Relaxed crystal structures

SrNiPdAs2 (I4/mmm), relaxed in r2SCAN+rVV10:
{"group": "I4/mmm", "cell": {"a": 4.297, "c": 19.623}, "sites": [["Sr", "4e", 0, 0, 0.1261], ["Ni", "4e", 0, 0, 0.3039], ["Pd", "4c", 0, 0.5, 0], ["As", "4d", 0, 0.5, 0.25], ["As", "4e", 0, 0, 0.4246]]}

SrNiN (P42/mmc), relaxed in r2SCAN+rVV10:
{"group": "P4_2/mmc", "cell": {"a": 3.566, "c": 7.723}, "sites": [["Sr", "2e", 0, 0, 0.25], ["Ni", "2b", 0.5, 0.5, 0], ["N", "2c", 0, 0.5, 0]]}

SrNiN (P4/mmm), relaxed in r2SCAN+rVV10:
{"group": "P4/mmm", "cell": {"a": 3.806, "c": 3.492}, "sites": [["Sr", "1c", 0.5, 0.5, 0], ["Ni", "1b", 0, 0, 0.5], ["N", "1a", 0, 0, 0]]}

Li2SrNi2N2 (Cmmm), relaxed in r2SCAN+rVV10:
{"group": "Cmmm", "cell": {"a": 3.731, "b": 14.163, "c": 3.482}, "sites": [["Sr", "2a", 0, 0, 0], ["Li", "4i", 0, 0.2051, 0], ["N", "4i", 0, 0.3579, 0], ["Ni", "4j", 0, 0.3594, 0.5]]}

LiSrNi2N2 (Amm2), relaxed in r2SCAN+rVV10:
{"group": "Amm2", "cell": {"a": 3.434, "b": 3.703, "c": 14.052}, "sites": [["Sr", "2a", 0, 0, 0], ["Li", "2a", 0, 0, 0.225], ["N", "2a", 0, 0, 0.3689], ["N", "2a", 0, 0, 0.6418], ["Ni", "2b", 0.5, 0, 0.3693], ["Ni", "2b", 0.5, 0, 0.6417]]}

Li3SrNi3N3 (Pmm2), relaxed in r2SCAN+rVV10:
{"group": "Pmm2", "cell": {"a": 3.445, "b": 3.756, "c": 10.144}, "sites": [["Sr", "1a", 0, 0, 0], ["Li", "1a", 0, 0, 0.2922], ["Li", "1a", 0, 0, 0.6938], ["Li", "1b", 0, 0.5, 0.4478], ["N", "1b", 0, 0.5, 0.1991], ["N", "1a", 0, 0, 0.4947], ["N", "1b", 0, 0.5, 0.8096], ["Ni", "1d", 0.5, 0.5, 0.198], ["Ni", "1c", 0.5, 0, 0.4938], ["Ni", "1d", 0.5, 0.5, 0.8109]]}

NaSr2Ni3N3 (Pmmm), relaxed in r2SCAN+rVV10:
{"group": "Pmmm", "cell": {"a": 3.452, "b": 3.791, "c": 11.08}, "sites": [["Na", "1a", 0, 0, 0], ["Sr", "2q", 0, 0, 0.3249], ["N", "2r", 0, 0.5, 0.1576], ["N", "1g", 0, 0.5, 0.5], ["Ni", "2t", 0.5, 0.5, 0.1581], ["Ni", "1h", 0.5, 0.5, 0.5]]}

SrNi3Ge2 (P63/mmc), relaxed in LDA:
{"group": "P6_3/mmc", "cell": {"a": 3.953, "c": 13.929}, "sites": [["Sr", "2b", 0, 0, 0.25], ["Ni", "2a", 0, 0, 0], ["Ni", "4f", "1/3", "2/3", 0.5718], ["Ge", "4f", "1/3", "2/3", 0.0964]]}

NaSrNi2N2 (P4/mmm), relaxed in r2SCAN:
{"group": "P4/mmm", "cell": {"a": 5.319, "c": 3.437}, "sites": [["Na", "1a", 0, 0, 0], ["Sr", "1c", 0.5, 0.5, 0], ["N", "2f", 0, 0.5, 0], ["Ni", "2e", 0, 0.5, 0.5]]}

KSr2Ni3N3 (Pmmm), relaxed in r2SCAN:
{"group": "Pmmm", "cell": {"a": 3.456, "b": 3.908, "c": 11.895}, "sites": [["K", "1a", 0, 0, 0], ["Sr", "2q", 0, 0, 0.3369], ["N", "2r", 0, 0.5, 0.1846], ["N", "1g", 0, 0.5, 0.5], ["Ni", "2t", 0.5, 0.5, 0.1868], ["Ni", "1h", 0.5, 0.5, 0.5]]}

NaSrNi2N2 (Pmmm), relaxed in r2SCAN:
{"group": "Pmmm", "cell": {"a": 3.435, "b": 3.789, "c": 7.371}, "sites": [["Na", "1a", 0, 0, 0], ["Sr", "1c", 0, 0, 0.5], ["N", "2r", 0, 0.5, 0.242], ["Ni", "2t", 0.5, 0.5, 0.2425]]}

NaSrNi2N2 (Pmmm), relaxed in r2SCAN+rVV10:
{"group": "Pmmm", "cell": {"a": 3.432, "b": 3.764, "c": 7.304}, "sites": [["Na", "1a", 0, 0, 0], ["Sr", "1c", 0, 0, 0.5], ["N", "2r", 0, 0.5, 0.2404], ["Ni", "2t", 0.5, 0.5, 0.2406]]}

KSrNi2N2 (Pmmm), relaxed in r2SCAN+rVV10:
{"group": "Pmmm", "cell": {"a": 3.43, "b": 3.92, "c": 8.005}, "sites": [["K", "1a", 0, 0, 0], ["Sr", "1c", 0, 0, 0.5], ["N", "2r", 0, 0.5, 0.2697], ["Ni", "2t", 0.5, 0.5, 0.2725]]}
